Relaxed structures from a DFT study of interstitial Cl in amorphous InGaZnO4 of low density (4.75 g/cm³)

They can include metastable forms and reference structures, such as a clean host or a free molecule. Learned potentials proposed many of the starting structures, and made any amorphous part.

A periodic cell (ClGa24In24O96Zn24, charge -1), relaxed in r2SCAN:
169
Lattice="13.9141 0 0 0 13.9141 0 0 0 13.9141" pbc="T T T"
O 12.002 2.254 0.058
O 6.246 9.029 0.146
O 3.646 5.862 0.276
O 11.059 8.812 0.256
Zn 2.296 9.881 0.327
O 6.992 1.646 0.537
In 7.314 7.234 0.539
Zn 4.075 1.602 0.578
O 6.658 12.354 0.564
O 4.034 13.573 0.613
In 11.077 10.931 0.687
In 13.29 8.469 0.779
O 0.325 5.647 0.93
O 1.459 8.26 0.886
O 8.962 10.769 1.042
O 13.094 10.526 1.176
Zn 9.339 4.872 1.283
O 11.299 4.438 1.426
Zn 2.177 6.509 1.406
O 4.869 3.227 1.606
Ga 5.227 12.665 1.643
Cl 2.043 2.186 1.659
O 8.998 6.707 1.709
Zn 5.407 9.031 1.857
O 11.089 0.523 2.01
Zn 10.415 7.959 2.008
Zn 6.651 2.654 2.105
O 2.146 10.895 2.136
Zn 12.777 5.561 2.16
In 11.58 2.522 2.344
O 6.286 7.301 2.428
O 12.295 7.508 2.388
O 8.015 4.195 2.522
O 5.026 10.934 2.676
O 10.803 11.719 2.742
Zn 3.419 3.709 2.814
O 3.864 8.441 2.843
In 0.226 11.237 2.81
Ga 9.13 10.875 2.861
O 2.836 5.602 3.07
Zn 7.636 6.082 3.209
O 9.678 9.198 3.313
Ga 3.316 10.135 3.322
O 13.466 13.101 3.35
Ga 11.585 13.241 3.323
O 5.633 13.422 3.306
O 13.302 2.504 3.453
O 7.005 2.072 3.938
O 10.112 2.645 3.897
In 4.736 6.866 3.941
O 12.526 5.29 4.047
Ga 6.097 11.775 4.029
Ga 8.397 3.304 4.104
O 7.909 11.508 4.051
Zn 12.635 7.217 4.385
O 3.885 2.861 4.546
O 5.947 5.242 4.492
Ga 1.838 5.837 4.649
O 0.738 7.314 4.605
O 13.844 10.214 4.578
In 5.304 1.242 4.744
O 8.56 6.72 4.735
In 13.645 0.859 4.758
Ga 13.229 3.827 4.822
O 11.641 0.153 4.967
O 2.779 9.852 5.031
O 1.07 4.284 5.214
In 9.539 8.404 5.194
Ga 1.157 8.984 5.211
O 3.398 6.131 5.628
O 5.46 11.073 5.596
In 10.69 1.852 5.747
O 8.358 4.13 5.716
O 11.498 8.02 5.684
O 1.405 1.136 5.808
Zn 2.205 2.827 5.84
O 4.284 13.736 5.797
In 4.711 4.307 5.932
O 5.723 7.564 5.885
Zn 8.352 11.479 6.01
O 12.555 2.646 6.059
In 7.307 6.051 6.203
Zn 13.849 11.409 6.202
O 8.186 9.528 6.342
O 1.578 12.2 6.523
O 5.729 2.074 6.794
In 5.98 9.398 6.784
O 9.797 12.361 6.848
Ga 5.318 12.587 6.771
O 7.1 12.86 6.826
Zn 2.546 13.83 6.774
O 9.084 1.504 6.923
O 1.068 9.128 7.049
Zn 4.028 7.2 7.115
In 7.548 2.964 7.182
Zn 12.035 8.963 7.196
O 3.332 3.473 7.292
In 2.722 10.63 7.272
O 12.457 10.853 7.251
O 6.121 4.801 7.485
O 4.044 9.074 7.646
O 8.54 6.799 7.839
O 4.18 11.961 8.049
In 8.64 13.69 8
Ga 4.374 2.228 8.14
Zn 8.536 8.74 8.244
In 10.912 11.531 8.38
O 3.419 0.718 8.485
O 10.32 9.38 8.498
O 6.802 9.506 8.722
O 8.601 3.731 8.771
O 4.109 6.589 8.915
Ga 0.664 9.111 8.854
O 12.869 8.491 8.961
Ga 8.617 5.548 9.163
O 1.539 10.72 9.221
O 7.728 0.809 9.598
In 5.291 5.113 9.627
O 9.796 12.838 9.588
O 5.165 2.954 9.675
Zn 3.662 8.184 9.82
O 6.153 12.264 9.764
In 4.209 13.232 9.777
O 1.637 8.094 10.032
Ga 11.488 9.166 9.978
Ga 5.921 10.456 9.994
Zn 8.081 2.583 10.139
O 7.139 5.796 10.265
O 4.135 10.013 10.422
O 11.601 10.929 10.397
O 9.765 5.344 10.615
Ga 2.428 10.745 10.829
Ga 7.069 13.48 10.796
O 10.988 7.968 11.233
O 5.451 0.427 11.253
Zn 11.305 6.112 11.319
O 3.002 12.46 11.292
Ga 5.43 2.281 11.415
In 10.06 11.98 11.448
O 7.173 3.067 11.729
O 4.59 5.07 11.652
O 6.386 10.087 11.737
Ga 1.16 8.132 11.812
In 8.131 5.343 12.038
O 3.919 7.958 11.984
O 1.599 6.273 12.124
O 8.029 12.628 12.096
O 1.589 9.88 12.252
O 9.329 10.199 12.297
Ga 3.437 6.251 12.407
O 12.402 5.033 12.464
Ga 4.907 9.374 12.58
O 13.452 7.703 12.69
Ga 9.972 8.537 12.662
O 8.655 7.294 12.826
O 4.382 2.567 12.853
Zn 3.744 12.482 13.026
O 9.238 0.919 13.06
Ga 0.043 5.917 13.084
O 11.202 12.453 13.176
Zn 8.26 2.558 13.337
O 9.524 4.112 13.322
In 7.559 10.798 13.344
Ga 11.387 3.893 13.515
O 3.98 10.617 13.603
In 5.045 4.361 13.727
O 6.895 5.311 13.741
Zn 7.668 13.866 13.819
In 11.021 0.457 13.85

A periodic cell (ClGa24In24O96Zn24, charge -1), relaxed in HSE06:
169
Lattice="13.9141 0 0 0 13.9141 0 0 0 13.9141" pbc="T T T"
O 12.02 2.249 0.031
O 6.262 9.023 0.156
O 3.618 5.832 0.265
O 11.047 8.84 0.25
Zn 2.279 9.86 0.335
O 7.037 1.645 0.547
In 7.311 7.221 0.536
Zn 4.036 1.603 0.554
O 6.654 12.352 0.554
O 4.034 13.567 0.61
In 11.087 10.946 0.686
In 13.28 8.473 0.791
O 0.307 5.618 0.921
O 1.435 8.245 0.907
O 8.974 10.817 1.029
O 13.089 10.521 1.198
Zn 9.346 4.867 1.284
O 11.299 4.404 1.425
Zn 2.149 6.474 1.403
Cl 2.025 2.189 1.646
O 4.861 3.223 1.586
Ga 5.236 12.68 1.643
O 8.995 6.703 1.697
Zn 5.442 9.039 1.882
O 11.128 0.526 1.988
Zn 10.4 7.976 1.994
Zn 6.646 2.657 2.093
O 2.143 10.884 2.143
Zn 12.758 5.558 2.159
In 11.586 2.512 2.35
O 6.292 7.292 2.423
O 12.28 7.503 2.376
O 8.023 4.191 2.526
O 5.034 10.947 2.683
O 10.811 11.736 2.735
Zn 3.428 3.71 2.814
Ga 9.136 10.901 2.849
In 0.235 11.24 2.814
O 3.899 8.455 2.874
O 2.822 5.6 3.081
Zn 7.643 6.079 3.21
O 9.656 9.216 3.298
Ga 3.327 10.143 3.324
O 13.484 13.104 3.342
Ga 11.607 13.25 3.31
O 5.635 13.429 3.305
O 13.293 2.513 3.469
O 6.994 2.071 3.933
O 10.111 2.618 3.895
In 4.749 6.88 3.957
O 7.92 11.53 4.044
Ga 6.108 11.792 4.026
Ga 8.399 3.284 4.095
O 12.529 5.294 4.052
Zn 12.631 7.217 4.393
O 5.932 5.254 4.5
O 3.894 2.871 4.554
O 0.74 7.325 4.627
O 13.857 10.229 4.578
In 13.663 0.865 4.738
Ga 1.84 5.848 4.661
O 8.549 6.729 4.744
In 5.304 1.26 4.756
Ga 13.225 3.839 4.84
O 11.669 0.171 4.948
O 2.77 9.881 5.023
O 1.064 4.3 5.229
In 9.521 8.415 5.168
Ga 1.166 8.998 5.214
O 3.404 6.145 5.63
O 5.504 11.092 5.603
In 10.704 1.849 5.743
O 8.346 4.125 5.697
O 11.473 8.042 5.668
O 1.404 1.137 5.798
O 4.309 13.746 5.801
Zn 2.195 2.838 5.853
In 4.705 4.323 5.935
O 5.737 7.574 5.889
Zn 8.352 11.493 6.018
O 12.54 2.669 6.07
In 7.303 6.05 6.202
Zn 13.85 11.398 6.218
O 8.195 9.532 6.336
O 1.573 12.197 6.56
O 5.743 2.078 6.804
In 5.986 9.407 6.779
Ga 5.334 12.597 6.781
Zn 2.553 13.826 6.77
O 9.105 1.509 6.922
O 9.809 12.354 6.867
O 7.114 12.863 6.869
Zn 4.036 7.22 7.121
O 1.079 9.134 7.052
In 7.558 2.965 7.163
Zn 12.001 8.961 7.203
O 3.343 3.475 7.288
In 2.722 10.639 7.294
O 12.454 10.847 7.268
O 6.119 4.805 7.472
O 4.056 9.1 7.609
O 8.521 6.787 7.847
O 4.171 11.989 8.041
In 8.677 13.697 8.003
Ga 4.382 2.234 8.14
Zn 8.53 8.733 8.237
In 10.926 11.53 8.393
O 3.43 0.728 8.492
O 10.313 9.384 8.511
O 6.798 9.517 8.716
O 8.585 3.72 8.761
Ga 0.657 9.101 8.847
O 4.119 6.595 8.917
O 12.862 8.485 8.96
Ga 8.596 5.53 9.16
O 1.534 10.701 9.231
O 7.751 0.779 9.599
In 5.281 5.116 9.633
O 9.844 12.852 9.594
O 5.157 2.971 9.673
O 6.115 12.246 9.792
In 4.194 13.235 9.78
Zn 3.642 8.152 9.866
O 1.611 8.082 10.039
Ga 11.483 9.159 9.979
Ga 5.905 10.438 10.001
Zn 8.103 2.554 10.13
O 7.129 5.773 10.272
O 4.122 9.991 10.411
O 11.595 10.916 10.406
O 9.747 5.336 10.608
Ga 2.425 10.732 10.832
Ga 7.057 13.465 10.786
O 5.452 0.438 11.22
O 10.99 7.963 11.239
Zn 11.297 6.099 11.291
O 3.001 12.446 11.291
Ga 5.438 2.283 11.4
In 10.065 11.98 11.448
O 4.56 5.066 11.642
O 7.185 3.049 11.713
O 6.37 10.084 11.748
Ga 1.124 8.129 11.812
In 8.132 5.35 12.037
O 3.938 7.94 11.999
O 1.579 6.279 12.126
O 8.031 12.627 12.083
O 1.58 9.865 12.249
O 9.317 10.2 12.283
Ga 3.414 6.242 12.406
O 12.393 5.027 12.456
Ga 4.916 9.354 12.606
O 13.44 7.699 12.716
Ga 9.966 8.544 12.656
O 4.397 2.567 12.841
O 8.657 7.292 12.831
Zn 3.72 12.451 13.041
O 9.271 0.901 13.063
Ga 0.027 5.909 13.084
O 11.214 12.453 13.17
Zn 8.279 2.539 13.309
O 9.528 4.113 13.32
In 7.562 10.808 13.333
Ga 11.389 3.88 13.508
O 3.965 10.588 13.605
In 5.03 4.359 13.714
O 6.869 5.323 13.711
In 11.055 0.458 13.832
Zn 7.693 13.861 13.831
